Relaxed surfaces of MgS2F2O6 (P-3)

Miller indices refer to the conventional cell with roughly a = 5.0 Å, c = 6.8 Å. A slab's termination, or an adsorbate's site, needn't be the most stable one. Unless it was free, the lattice is the bulk crystal's, which may come from another functional.

A (0001) slab (4 F, 2 Mg, 12 O and 4 S atoms), relaxed in r2SCAN+rVV10:
22
Lattice="5.0381 0 0 -2.519 4.3631 0 0 0 27.0029" pbc="T T F"
F 2.519 1.454 7.153
S 2.519 1.454 8.707
O 1.633 0.366 9.046
O 3.905 1.232 9.046
O 2.019 2.766 9.046
Mg 0 0 10.235
O 0.491 1.594 11.427
O -1.384 3.14 11.427
O 0.893 3.992 11.427
S 0 2.909 11.764
F 0 2.909 13.321
F 2.519 1.454 13.682
S 2.519 1.454 15.239
O 1.626 0.371 15.576
O 3.903 1.223 15.576
O 2.028 2.769 15.576
Mg 0 0 16.768
O 0.5 1.597 17.957
O -1.386 3.131 17.957
O 0.886 3.997 17.957
S 0 2.909 18.296
F 0 2.909 19.85
